Relaxed point defects in Ga2O3 (Ia-3)

Each is one defect in a periodic cell, named by the atoms that it adds and removes. Nearby atoms may have rearranged, and its site needn't be the most stable one. Unless it was free, the lattice is the bulk crystal's, which may come from another functional.

One O vacancy (Ga32O47, charge +2), loosely relaxed in r2SCAN:
79
Lattice="0 0 -9.2638 0 9.2638 0 9.2638 0 0" pbc="T T T"
Ga 6.938 4.952 -9.254
Ga 4.639 2.329 -8.93
Ga 9.256 6.948 -8.941
O 3.596 7.777 -8.258
O 8.256 1.45 -8.167
O 0.936 3.228 -8.218
O 6.07 3.545 -8.21
O 1.445 5.724 -8.248
O 5.641 6.087 -8.193
O 7.813 8.174 -8.242
O 3.189 1.075 -8.075
O 5.713 0.979 -7.816
O 3.504 3.616 -7.807
O 8.178 5.637 -7.799
O 1.085 8.273 -7.785
Ga 2.16 2.382 -7.085
Ga 4.404 9.075 -7.118
Ga 4.925 4.633 -6.96
Ga 2.294 6.959 -6.965
Ga 6.942 2.289 -6.937
Ga 0.294 4.665 -6.929
Ga 6.969 6.905 -6.946
Ga 8.934 9.25 -6.946
O 1.19 1.054 -6.055
O 8.148 3.601 -6.061
O 3.554 5.727 -6.107
O 5.737 8.184 -6.11
O 5.47 3.005 -5.736
O 1.468 3.557 -5.662
O 6.077 5.613 -5.656
O 1.027 6.101 -5.703
O 8.256 7.787 -5.698
O 3.24 8.38 -5.704
O 7.858 1.056 -5.638
Ga 4.665 6.936 -4.956
Ga 0.001 2.325 -4.927
Ga 2.203 0.24 -4.59
Ga 6.982 4.312 -4.604
Ga 2.319 4.982 -4.633
Ga 6.986 8.918 -4.615
Ga 9.248 6.92 -4.289
Ga 4.739 2.385 -4.149
O 6.142 1.075 -3.581
O 3.192 3.56 -3.622
O 7.809 5.712 -3.606
O 3.616 6.105 -3.572
O 5.672 7.802 -3.576
O 1.446 8.139 -3.612
O 3.583 1.023 -3.454
O 1.001 1.427 -3.523
O 8.259 3.17 -3.534
O 5.751 3.651 -3.153
O 1.081 5.634 -3.171
O 8.2 8.239 -3.155
Ga 4.985 9.247 -2.351
Ga 2.291 2.344 -2.335
Ga 6.981 2.31 -2.278
Ga 8.934 4.643 -2.3
Ga 4.305 4.657 -2.309
Ga 2.315 6.942 -2.313
Ga 6.961 6.946 -2.307
Ga 0.318 9.239 -2.278
O 1.065 3.611 -1.465
O 5.711 5.65 -1.465
O 3.553 8.302 -1.508
O 8.207 1.008 -1.429
O 5.63 1.454 -1.081
O 3.606 3.163 -1.084
O 8.245 6.086 -1.067
O 1.027 7.812 -1.064
O 1.509 1.093 -0.995
O 7.793 3.554 -1
O 3.175 5.72 -1.035
O 6.093 8.185 -1.025
Ga 4.655 6.936 -0.37
Ga 9.237 2.321 -0.337
Ga 6.966 0.305 -0.006
Ga 2.286 4.342 -0.034
Ga 2.309 8.941 0

One O vacancy (Ga32O47, charge +1, atomic moments summing to 0.6 μB), relaxed in r2SCAN:
79
Lattice="0 0 -9.2638 0 9.2638 0 9.2638 0 0" pbc="T T T"
Ga 2.314 8.939 -9.263
Ga 4.642 2.324 -8.933
Ga 9.262 6.944 -8.939
O 8.257 1.454 -8.177
O 1.001 3.183 -8.184
O 6.087 3.551 -8.237
O 1.454 5.713 -8.246
O 5.652 6.089 -8.199
O 3.61 7.787 -8.228
O 7.815 8.18 -8.245
O 3.19 1.07 -8.145
O 5.718 0.995 -7.814
O 3.543 3.625 -7.808
O 8.19 5.639 -7.802
O 1.084 8.26 -7.792
Ga 4.366 9.151 -7.055
Ga 2.271 2.356 -6.976
Ga 4.95 4.638 -6.959
Ga 6.967 6.92 -6.95
Ga 2.305 6.956 -6.957
Ga 6.952 2.303 -6.949
Ga 0.315 4.643 -6.938
Ga 8.94 9.257 -6.945
O 1.137 1.032 -6.06
O 8.166 3.608 -6.076
O 3.559 5.703 -6.102
O 5.726 8.202 -6.109
O 5.572 3.095 -5.738
O 6.087 5.656 -5.658
O 1.027 6.105 -5.703
O 8.251 7.793 -5.701
O 3.214 8.325 -5.683
O 7.835 1.062 -5.647
O 1.449 3.569 -5.64
Ga 4.653 6.942 -4.96
Ga 9.257 2.323 -4.939
Ga 2.242 0.29 -4.598
Ga 6.953 4.298 -4.62
Ga 2.313 4.979 -4.627
Ga 6.967 8.926 -4.626
Ga 4.65 2.337 -4.276
Ga 9.251 6.931 -4.293
O 6.111 1.068 -3.603
O 3.163 3.565 -3.609
O 7.801 5.703 -3.612
O 3.612 6.103 -3.57
O 5.663 7.798 -3.571
O 1.452 8.165 -3.614
O 0.993 1.446 -3.528
O 8.243 3.17 -3.546
O 3.558 1.014 -3.316
O 5.704 3.609 -3.187
O 1.072 5.646 -3.166
O 8.194 8.239 -3.162
Ga 2.299 2.33 -2.322
Ga 6.954 2.31 -2.304
Ga 4.301 4.634 -2.318
Ga 8.931 4.633 -2.309
Ga 2.315 6.945 -2.314
Ga 6.953 6.942 -2.315
Ga 0.318 9.249 -2.291
Ga 4.974 9.252 -2.339
O 1.066 3.612 -1.452
O 5.707 5.64 -1.472
O 3.557 8.273 -1.485
O 8.199 1.015 -1.442
O 5.639 1.451 -1.081
O 3.609 3.159 -1.077
O 8.245 6.087 -1.072
O 1.024 7.808 -1.067
O 1.49 1.081 -1.002
O 7.797 3.552 -1.013
O 3.173 5.709 -1.03
O 6.094 8.182 -1.025
Ga 4.646 6.935 -0.358
Ga 9.257 2.319 -0.324
Ga 6.963 0.312 -0.008
Ga 2.304 4.317 -0.012
Ga 6.945 4.954 0

One Ga vacancy (Ga31O48, charge -3), loosely relaxed in r2SCAN:
79
Lattice="0 0 -9.2638 0 9.2638 0 9.2638 0 0" pbc="T T T"
Ga 6.907 0.341 -9.217
Ga 2.342 4.289 -9.24
Ga 6.951 4.975 -9.249
Ga 2.373 8.937 -9.201
Ga 4.61 2.21 -8.876
Ga 0.023 6.951 -8.914
O 3.078 1.187 -8.379
O 3.479 7.663 -8.305
O 7.811 8.189 -8.25
O 8.315 1.453 -8.191
O 1.027 3.181 -8.194
O 6.112 3.596 -8.241
O 1.453 5.69 -8.237
O 5.666 6.107 -8.197
O 5.786 1.069 -7.862
O 3.582 3.631 -7.801
O 8.196 5.665 -7.79
O 1.052 8.242 -7.788
Ga 2.373 2.249 -6.965
Ga 6.924 2.276 -6.967
Ga 8.941 -0.001 -6.949
Ga 0.347 4.631 -6.949
Ga 4.983 4.631 -6.949
Ga 2.373 7.014 -6.932
Ga 6.924 6.987 -6.932
O 1.053 1.02 -6.109
O 8.195 3.598 -6.108
O 3.582 5.632 -6.097
O 5.786 8.194 -6.035
O 5.667 3.156 -5.7
O 1.454 3.572 -5.66
O 6.112 5.667 -5.657
O 1.027 6.081 -5.702
O 8.315 7.811 -5.707
O 7.812 1.074 -5.648
O 3.481 1.598 -5.594
O 3.078 8.075 -5.519
Ga 0.024 2.311 -4.984
Ga 4.61 7.052 -5.021
Ga 2.373 0.325 -4.698
Ga 2.342 4.974 -4.658
Ga 6.908 8.922 -4.68
Ga 6.951 4.288 -4.649
Ga 4.611 2.306 -4.322
Ga 0.027 6.966 -4.304
O 6.099 1.074 -3.628
O 1.025 1.472 -3.574
O 8.244 3.169 -3.568
O 3.151 3.585 -3.58
O 7.804 5.7 -3.608
O 3.625 6.094 -3.57
O 1.434 8.219 -3.573
O 5.634 7.799 -3.516
O 5.698 3.612 -3.176
O 1.07 5.657 -3.169
O 8.173 8.242 -3.171
O 3.571 1.025 -3.137
Ga 0.327 0 -2.317
Ga 4.969 -0.001 -2.317
Ga 2.329 2.299 -2.308
Ga 6.936 2.309 -2.32
Ga 4.286 4.631 -2.317
Ga 8.935 4.632 -2.317
Ga 2.329 6.964 -2.326
Ga 6.936 6.955 -2.314
O 8.174 1.021 -1.463
O 1.069 3.605 -1.465
O 5.699 5.65 -1.457
O 3.572 8.238 -1.498
O 1.435 1.044 -1.061
O 5.635 1.464 -1.117
O 3.625 3.169 -1.064
O 3.152 5.678 -1.054
O 8.245 6.094 -1.067
O 1.025 7.791 -1.059
O 7.804 3.564 -1.026
O 6.099 8.189 -1.005
Ga 0.028 2.297 -0.33
Ga 4.611 6.956 -0.312

One Ga vacancy (Ga31O48, charge -2, atomic moments summing to 0.9 μB), loosely relaxed in r2SCAN:
79
Lattice="0 0 -9.2638 0 9.2638 0 9.2638 0 0" pbc="T T T"
Ga 6.947 4.96 -9.26
Ga 6.929 0.321 -9.244
Ga 2.333 4.29 -9.246
Ga 2.37 8.918 -9.212
Ga 4.6 2.234 -8.888
Ga 0.025 6.943 -8.924
O 3.112 1.155 -8.356
O 3.488 7.661 -8.305
O 7.809 8.185 -8.256
O 8.273 1.459 -8.188
O 1.028 3.162 -8.189
O 6.098 3.56 -8.241
O 1.451 5.686 -8.24
O 5.662 6.084 -8.202
O 5.781 1.046 -7.832
O 3.572 3.626 -7.801
O 8.195 5.649 -7.802
O 1.047 8.24 -7.791
Ga 2.369 2.254 -6.952
Ga 6.938 6.963 -6.966
Ga 8.939 0 -6.949
Ga 6.938 2.298 -6.934
Ga 0.35 4.63 -6.949
Ga 4.965 4.631 -6.949
Ga 2.369 7.008 -6.945
O 1.049 1.021 -6.105
O 8.194 3.613 -6.096
O 3.573 5.637 -6.097
O 5.782 8.217 -6.064
O 5.663 3.179 -5.696
O 1.451 3.577 -5.657
O 6.099 5.704 -5.657
O 1.027 6.1 -5.708
O 8.27 7.805 -5.711
O 7.81 1.077 -5.642
O 3.49 1.603 -5.593
O 3.111 8.105 -5.54
Ga 0.026 2.319 -4.974
Ga 4.6 7.026 -5.009
Ga 2.372 0.346 -4.687
Ga 2.333 4.973 -4.651
Ga 6.93 8.944 -4.652
Ga 6.948 4.302 -4.639
Ga 4.604 2.321 -4.311
Ga 0.022 6.965 -4.308
O 6.096 1.08 -3.613
O 1.026 1.469 -3.565
O 8.245 3.173 -3.564
O 3.148 3.59 -3.574
O 7.804 5.706 -3.613
O 3.623 6.098 -3.572
O 5.651 7.803 -3.553
O 1.448 8.215 -3.597
O 5.7 3.613 -3.17
O 1.068 5.658 -3.174
O 8.185 8.245 -3.172
O 3.575 1.032 -3.129
Ga 0.34 0 -2.317
Ga 4.966 0 -2.317
Ga 2.326 2.303 -2.303
Ga 6.944 2.314 -2.316
Ga 4.286 4.631 -2.316
Ga 8.94 4.631 -2.317
Ga 6.943 6.95 -2.318
Ga 2.326 6.96 -2.331
O 8.186 1.019 -1.463
O 1.067 3.604 -1.459
O 5.701 5.649 -1.463
O 3.575 8.232 -1.505
O 5.652 1.459 -1.081
O 3.623 3.164 -1.061
O 3.148 5.673 -1.06
O 8.246 6.09 -1.071
O 1.025 7.793 -1.069
O 1.448 1.047 -1.037
O 7.805 3.559 -1.021
O 6.096 8.183 -1.021
Ga 0.023 2.297 -0.327
Ga 4.604 6.942 -0.323

One interstitial O atom (Ga32O49, charge -2), loosely relaxed in r2SCAN:
81
Lattice="0 0 -9.2638 0 9.2638 0 9.2638 0 0" pbc="T T T"
Ga 2.341 4.282 -9.253
Ga 6.97 5.004 -9.255
Ga 9.227 7.092 -9.031
Ga 4.667 2.277 -8.925
O 8.215 1.505 -8.251
O 3.141 1.038 -8.243
O 1.022 3.141 -8.227
O 6.099 3.587 -8.249
O 1.529 5.636 -8.179
O 5.636 6.082 -8.159
O 3.622 7.793 -8.153
O 7.495 8.336 -7.864
O 3.57 3.575 -7.798
O 8.215 5.752 -7.836
O 1.015 8.214 -7.76
O 5.637 1.085 -7.738
Ga 2.289 2.289 -6.976
Ga 6.943 2.321 -6.983
Ga 4.948 4.627 -6.955
Ga 0.341 4.666 -6.988
Ga 4.283 0.011 -6.925
Ga 2.283 6.943 -6.943
Ga 6.919 6.939 -6.858
Ga 8.876 9.256 -6.931
O 8.19 3.649 -6.166
O 1.039 1.022 -6.123
O 3.566 5.654 -6.071
O 5.622 8.267 -5.988
O 3.576 1.467 -5.696
O 5.655 3.194 -5.7
O 1.467 3.569 -5.689
O 1.017 6.098 -5.678
O 7.793 1.112 -5.644
O 6.077 5.716 -5.627
O 8.243 7.791 -5.619
O 3.099 8.19 -5.616
Ga 0.012 2.34 -4.983
Ga 4.607 6.983 -4.924
Ga 6.984 4.341 -4.659
Ga 2.278 0.34 -4.599
Ga 2.311 4.948 -4.638
Ga 6.946 8.95 -4.615
Ga 4.627 2.31 -4.318
Ga 0.011 6.969 -4.261
O 6.083 1.106 -3.63
O 1.085 1.526 -3.628
O 8.268 3.278 -3.644
O 3.194 3.565 -3.611
O 7.812 5.751 -3.616
O 3.639 6.076 -3.549
O 5.65 7.812 -3.515
O 1.431 8.214 -3.512
O 3.588 1.016 -3.167
O 5.716 3.639 -3.189
O 1.106 5.635 -3.182
O 8.151 8.29 -3.193
Ga 5.004 0.01 -2.296
Ga 2.323 2.282 -2.322
Ga 6.939 2.408 -2.346
Ga 4.342 4.606 -2.281
Ga 8.95 4.651 -2.319
Ga 2.407 6.918 -2.326
Ga 6.994 6.993 -2.272
Ga 0.234 9.229 -2.176
O 8.337 1.404 -1.771
O 1.113 3.621 -1.472
O 5.751 5.65 -1.453
O 3.648 8.241 -1.474
O 1.505 1.014 -1.052
O 5.753 1.429 -1.051
O 3.65 3.098 -1.075
O 8.29 6.074 -1.114
O 7.792 3.648 -1.023
O 3.279 5.621 -0.998
O 6.075 8.152 -0.976
O 1.406 7.492 -0.926
O 8.631 8.629 -0.638
Ga 9.256 2.335 -0.389
Ga 4.652 6.946 -0.316
Ga 7.094 0.234 -0.04
Ga 2.335 8.876 -0.01

One interstitial O atom (Ga32O49, charge -1, atomic moments summing to 0.9 μB), loosely relaxed in r2SCAN:
81
Lattice="0 0 -9.2638 0 9.2638 0 9.2638 0 0" pbc="T T T"
Ga 6.954 4.995 -9.256
Ga 2.308 8.904 -9.25
Ga 2.332 4.305 -9.247
Ga 4.649 2.288 -8.926
Ga 9.209 7.012 -8.915
O 3.148 1.056 -8.242
O 8.245 1.467 -8.235
O 1.021 3.147 -8.207
O 6.095 3.576 -8.247
O 1.493 5.647 -8.164
O 5.641 6.088 -8.169
O 3.625 7.804 -8.159
O 7.635 8.238 -8.028
O 5.681 1.043 -7.785
O 3.565 3.589 -7.792
O 8.196 5.689 -7.794
O 1.043 8.226 -7.734
Ga 2.297 2.3 -6.961
Ga 6.937 2.312 -6.978
Ga 0.34 4.643 -6.954
Ga 4.298 0.005 -6.944
Ga 4.951 4.629 -6.948
Ga 2.303 6.944 -6.935
Ga 6.918 6.946 -6.886
Ga 8.895 9.25 -6.925
O 1.049 1.023 -6.09
O 8.189 3.623 -6.129
O 3.563 5.654 -6.075
O 5.657 8.256 -6.035
O 7.786 1.091 -5.66
O 3.592 1.464 -5.707
O 5.653 3.184 -5.706
O 1.46 3.562 -5.663
O 1.02 6.102 -5.668
O 8.237 7.79 -5.659
O 6.083 5.713 -5.63
O 3.132 8.19 -5.612
Ga 9.25 2.337 -4.978
Ga 4.621 6.969 -4.936
Ga 2.298 0.34 -4.612
Ga 6.969 4.331 -4.646
Ga 2.309 4.955 -4.63
Ga 6.926 8.953 -4.632
Ga 4.62 2.324 -4.321
Ga 0.002 6.97 -4.274
O 6.07 1.115 -3.635
O 1.024 1.502 -3.585
O 8.246 3.236 -3.596
O 3.175 3.563 -3.608
O 7.816 5.74 -3.607
O 3.632 6.082 -3.553
O 5.644 7.82 -3.534
O 1.446 8.22 -3.508
O 3.561 1.023 -3.178
O 5.7 3.656 -3.19
O 1.096 5.655 -3.168
O 8.153 8.308 -3.232
Ga 4.991 0.027 -2.308
Ga 0.246 0.098 -2.346
Ga 2.335 2.311 -2.31
Ga 6.902 2.414 -2.329
Ga 4.325 4.633 -2.289
Ga 8.945 4.661 -2.302
Ga 2.398 6.933 -2.336
Ga 6.996 6.992 -2.292
O 8.179 1.274 -1.61
O 1.091 3.62 -1.464
O 5.733 5.677 -1.459
O 3.64 8.248 -1.468
O 1.504 1.048 -1.061
O 5.674 1.465 -1.074
O 3.634 3.147 -1.068
O 8.263 6.082 -1.075
O 7.791 3.629 -1.018
O 3.253 5.659 -0.996
O 6.138 8.201 -1.011
O 1.407 7.437 -0.847
O 8.934 8.563 -0.751
Ga 0.004 2.338 -0.366
Ga 4.658 6.967 -0.316
Ga 7.096 0.289 -0.07

One interstitial Ga atom (Ga33O48, charge +3), loosely relaxed in r2SCAN:
81
Lattice="0 0 -9.2638 0 9.2638 0 9.2638 0 0" pbc="T T T"
Ga 4.689 2.351 -8.972
Ga 9.241 6.94 -8.961
O 3.116 1.053 -8.204
O 8.393 1.447 -8.227
O 1.075 3.108 -8.204
O 6.14 3.549 -8.249
O 1.434 5.707 -8.237
O 5.641 6.08 -8.2
O 3.606 7.784 -8.237
O 7.778 8.186 -8.217
Ga 1.171 1.161 -8.099
O 5.713 1.027 -7.833
O 3.621 3.652 -7.819
O 8.177 5.657 -7.811
O 1.039 8.386 -7.817
Ga 6.898 6.909 -6.954
Ga 4.315 9.243 -6.955
Ga 6.936 2.316 -6.933
Ga 0.295 4.688 -6.91
Ga 5.016 4.658 -6.942
Ga 2.334 6.935 -6.949
Ga 8.756 9.074 -6.782
Ga 2.628 2.633 -6.637
O 1.058 1.065 -6.152
O 8.205 3.582 -6.109
O 3.556 5.641 -6.104
O 5.688 8.233 -6.108
O 7.787 1.029 -5.662
O 3.652 1.449 -5.651
O 5.644 3.161 -5.71
O 1.018 6.138 -5.715
O 3.158 8.204 -5.683
O 1.447 3.618 -5.611
O 6.087 5.693 -5.649
O 8.166 7.71 -5.649
Ga 9.243 2.31 -4.951
Ga 4.631 6.938 -4.965
Ga 2.353 0.293 -4.581
Ga 6.939 4.3 -4.634
Ga 2.325 5.014 -4.606
Ga 6.902 8.901 -4.601
Ga 4.659 2.323 -4.252
Ga 9.255 6.928 -4.273
O 6.083 1.066 -3.627
O 1.029 1.432 -3.555
O 8.235 3.157 -3.577
O 3.162 3.554 -3.622
O 7.793 5.697 -3.62
O 3.618 6.083 -3.572
O 5.647 7.791 -3.568
O 1.456 8.175 -3.609
O 5.694 3.615 -3.18
O 1.067 5.637 -3.184
O 8.183 8.24 -3.163
O 3.551 1.015 -3.131
Ga 6.911 2.311 -2.368
Ga 8.903 4.663 -2.364
Ga 2.314 6.896 -2.358
Ga 2.318 2.331 -2.33
Ga 4.301 4.628 -2.327
Ga 6.938 6.936 -2.329
Ga 0.306 9.237 -2.323
Ga 4.994 9.253 -2.339
O 3.62 8.164 -1.558
O 8.188 1.047 -1.488
O 1.03 3.603 -1.475
O 5.7 5.644 -1.474
O 5.658 1.452 -1.09
O 3.584 3.155 -1.061
O 7.712 3.615 -1.099
O 8.242 6.102 -1.084
O 1.051 7.775 -1.079
O 3.159 5.687 -1.032
O 6.104 8.18 -1.026
O 1.45 1.036 -0.879
Ga 9.075 2.482 -0.507
Ga 4.667 6.899 -0.365
Ga 2.49 8.755 -0.195
Ga 6.944 0.302 -0.029
Ga 2.314 4.313 -0.023
Ga 6.93 4.991 -0.012

One interstitial Ga atom (Ga33O48, charge +1), loosely relaxed in r2SCAN:
81
Lattice="0 0 -9.2638 0 9.2638 0 9.2638 0 0" pbc="T T T"
Ga 6.922 5.011 -9.262
Ga 6.926 0.376 -9.246
Ga 4.651 2.35 -8.965
Ga 0.022 6.923 -8.89
O 7.967 1.717 -8.313
O 6.04 3.623 -8.263
Ga 1.071 1.07 -8.196
O 3.117 1.103 -8.238
O 1.026 3.115 -8.164
O 1.454 5.603 -8.229
O 5.632 6.136 -8.184
O 3.577 7.809 -8.247
O 7.763 8.248 -8.19
O 5.606 1.035 -7.813
O 3.575 3.654 -7.805
O 8.163 5.656 -7.789
O 0.962 7.968 -7.555
Ga 4.981 4.673 -6.955
Ga 4.278 9.235 -6.968
Ga 6.875 2.345 -6.944
Ga 0.302 4.648 -6.914
Ga 2.325 6.871 -6.919
Ga 6.905 6.941 -6.944
Ga 8.846 9.038 -6.785
Ga 2.548 2.542 -6.719
O 1.108 1.024 -6.141
O 8.189 3.601 -6.083
O 3.561 5.643 -6.082
O 5.69 8.245 -6.097
O 7.813 1.018 -5.694
O 3.661 1.458 -5.691
O 5.647 3.183 -5.707
O 3.185 8.185 -5.663
O 1.462 3.573 -5.61
O 6.085 5.702 -5.644
O 1.005 6.038 -5.642
O 8.164 7.705 -5.614
Ga 9.239 2.294 -4.988
Ga 4.64 6.955 -4.949
Ga 2.353 0.299 -4.615
Ga 6.958 4.316 -4.629
Ga 2.313 4.977 -4.591
Ga 6.934 8.91 -4.609
Ga 4.676 2.311 -4.286
Ga 0.007 6.92 -4.255
O 1.038 1.451 -3.656
O 6.138 1.081 -3.637
O 8.247 3.168 -3.579
O 3.184 3.557 -3.62
O 7.802 5.71 -3.589
O 3.624 6.081 -3.563
O 5.679 7.8 -3.556
O 1.48 8.16 -3.607
O 3.624 1.002 -3.225
O 5.704 3.622 -3.184
O 1.084 5.629 -3.129
O 8.225 8.252 -3.14
Ga 2.346 2.321 -2.39
Ga 6.943 2.321 -2.365
Ga 0.377 0.019 -2.34
Ga 5.013 0.004 -2.345
Ga 4.318 4.636 -2.309
Ga 8.911 4.658 -2.336
Ga 2.323 6.901 -2.324
Ga 6.978 6.976 -2.289
O 3.654 8.159 -1.56
O 8.25 1.076 -1.506
O 1.019 3.573 -1.455
O 5.711 5.677 -1.466
O 1.713 0.956 -1.289
O 5.659 1.477 -1.106
O 3.603 3.181 -1.078
O 7.704 3.653 -1.108
O 3.169 5.686 -1.019
O 8.254 6.125 -1.043
O 1.077 7.759 -1.017
O 6.127 8.223 -1.013
Ga 9.037 2.484 -0.426
Ga 4.66 6.93 -0.356
Ga 2.483 8.836 -0.225
Ga 2.298 4.275 -0.029

One interstitial Ga atom (Ga33O48, charge +2, atomic moments summing to 0.8 μB), loosely relaxed in r2SCAN:
81
Lattice="0 0 -9.2638 0 9.2638 0 9.2638 0 0" pbc="T T T"
Ga 4.681 2.348 -8.971
Ga 9.25 6.943 -8.95
O 6.128 3.556 -8.252
O 3.128 1.059 -8.214
O 8.335 1.477 -8.225
O 1.052 3.127 -8.206
O 1.437 5.701 -8.238
O 5.64 6.083 -8.199
O 3.61 7.785 -8.24
O 7.778 8.19 -8.211
Ga 1.153 1.152 -8.113
O 5.704 1.026 -7.831
O 3.612 3.657 -7.823
O 8.174 5.656 -7.808
O 1.042 8.332 -7.789
Ga 6.899 6.91 -6.954
Ga 4.315 9.242 -6.959
Ga 6.936 2.315 -6.94
Ga 0.296 4.678 -6.916
Ga 5.01 4.654 -6.942
Ga 2.328 6.933 -6.95
Ga 8.776 9.067 -6.772
Ga 2.616 2.613 -6.652
O 1.06 1.05 -6.138
O 8.2 3.585 -6.101
O 3.556 5.641 -6.104
O 5.691 8.233 -6.107
O 7.787 1.025 -5.658
O 3.66 1.442 -5.655
O 5.644 3.161 -5.711
O 1.015 6.125 -5.708
O 3.166 8.197 -5.68
O 1.445 3.609 -5.608
O 6.084 5.692 -5.648
O 8.163 7.703 -5.642
Ga 9.244 2.306 -4.952
Ga 4.63 6.939 -4.965
Ga 2.35 0.293 -4.587
Ga 6.942 4.3 -4.637
Ga 2.326 5.007 -4.61
Ga 6.905 8.901 -4.601
Ga 4.657 2.323 -4.257
Ga 9.259 6.927 -4.272
O 6.086 1.066 -3.627
O 1.029 1.433 -3.563
O 8.235 3.158 -3.575
O 3.163 3.553 -3.623
O 7.792 5.699 -3.615
O 3.62 6.081 -3.572
O 5.652 7.79 -3.565
O 1.459 8.171 -3.608
O 5.695 3.617 -3.183
O 1.069 5.637 -3.182
O 8.189 8.242 -3.158
O 3.559 1.012 -3.14
Ga 6.913 2.311 -2.368
Ga 8.903 4.664 -2.362
Ga 2.314 6.896 -2.354
Ga 2.318 2.324 -2.331
Ga 4.302 4.628 -2.325
Ga 6.945 6.943 -2.322
Ga 0.317 9.247 -2.321
Ga 4.995 9.256 -2.337
O 3.626 8.16 -1.561
O 8.193 1.054 -1.489
O 1.027 3.607 -1.48
O 5.702 5.649 -1.475
O 5.658 1.457 -1.093
O 3.588 3.163 -1.067
O 7.705 3.623 -1.105
O 8.245 6.107 -1.078
O 1.056 7.775 -1.075
O 3.16 5.689 -1.032
O 6.11 8.187 -1.023
O 1.479 1.04 -0.932
Ga 9.069 2.493 -0.491
Ga 4.667 6.903 -0.364
Ga 2.495 8.773 -0.198
Ga 6.947 0.314 -0.018
Ga 2.308 4.312 -0.023
Ga 6.931 4.992 -0.008

O in place of one Ga atom (Ga31O49, charge +1, atomic moments summing to 1.8 μB), loosely relaxed in r2SCAN:
80
Lattice="0 0 -9.2638 0 9.2638 0 9.2638 0 0" pbc="T T T"
Ga 2.347 8.938 -9.227
Ga 4.556 2.341 -8.963
Ga 0.03 6.925 -8.962
O 3.159 1.17 -8.353
O 3.488 7.673 -8.276
O 7.796 8.161 -8.269
O 8.17 1.454 -8.198
O 0.988 3.158 -8.183
O 6.057 3.477 -8.232
O 1.437 5.701 -8.242
O 5.647 6.062 -8.205
O 3.526 3.643 -7.828
O 8.183 5.604 -7.836
O 1.04 8.251 -7.797
O 5.743 0.868 -7.674
Ga 2.306 2.28 -6.976
Ga 0.344 4.631 -6.95
Ga 4.914 4.631 -6.95
Ga 7.008 6.865 -6.998
Ga 8.91 9.262 -6.95
O 4.929 0 -6.95
Ga 7.008 2.396 -6.903
Ga 2.307 6.983 -6.923
O 5.741 8.389 -6.225
O 1.039 1.011 -6.105
O 8.184 3.657 -6.066
O 3.527 5.62 -6.073
O 5.646 3.199 -5.695
O 1.436 3.561 -5.659
O 6.058 5.784 -5.668
O 0.988 6.103 -5.717
O 8.17 7.807 -5.702
O 7.796 1.1 -5.632
O 3.487 1.591 -5.623
O 3.156 8.093 -5.547
Ga 0.029 2.336 -4.94
Ga 4.555 6.923 -4.939
Ga 2.345 0.325 -4.674
Ga 6.928 4.328 -4.619
Ga 2.29 4.949 -4.633
Ga 7.045 8.993 -4.526
Ga 4.617 2.341 -4.282
Ga 0.002 6.947 -4.311
O 5.679 7.829 -3.674
O 6.109 1.09 -3.55
O 1.035 1.452 -3.56
O 3.151 3.568 -3.607
O 7.793 5.713 -3.628
O 1.464 8.193 -3.623
O 8.244 3.182 -3.549
O 3.61 6.08 -3.53
O 3.58 1.027 -3.157
O 5.696 3.617 -3.164
O 1.063 5.654 -3.182
O 8.216 8.243 -3.157
Ga 0.379 -0.001 -2.319
Ga 2.313 2.313 -2.32
Ga 6.946 2.34 -2.295
Ga 4.278 4.631 -2.319
Ga 8.941 4.631 -2.318
Ga 2.312 6.95 -2.317
Ga 6.946 6.922 -2.342
Ga 4.956 9.263 -2.317
O 8.217 1.019 -1.481
O 1.064 3.607 -1.454
O 5.695 5.644 -1.473
O 3.579 8.236 -1.479
O 3.609 3.184 -1.107
O 8.244 6.08 -1.089
O 1.034 7.811 -1.077
O 6.109 8.171 -1.086
O 1.464 1.07 -1.012
O 5.68 1.434 -0.961
O 7.793 3.548 -1.009
O 3.152 5.695 -1.029
Ga 4.617 6.921 -0.354
Ga 0.001 2.315 -0.325
Ga 7.045 0.268 -0.111
Ga 2.29 4.314 -0.003
Ga 6.928 4.933 -0.019
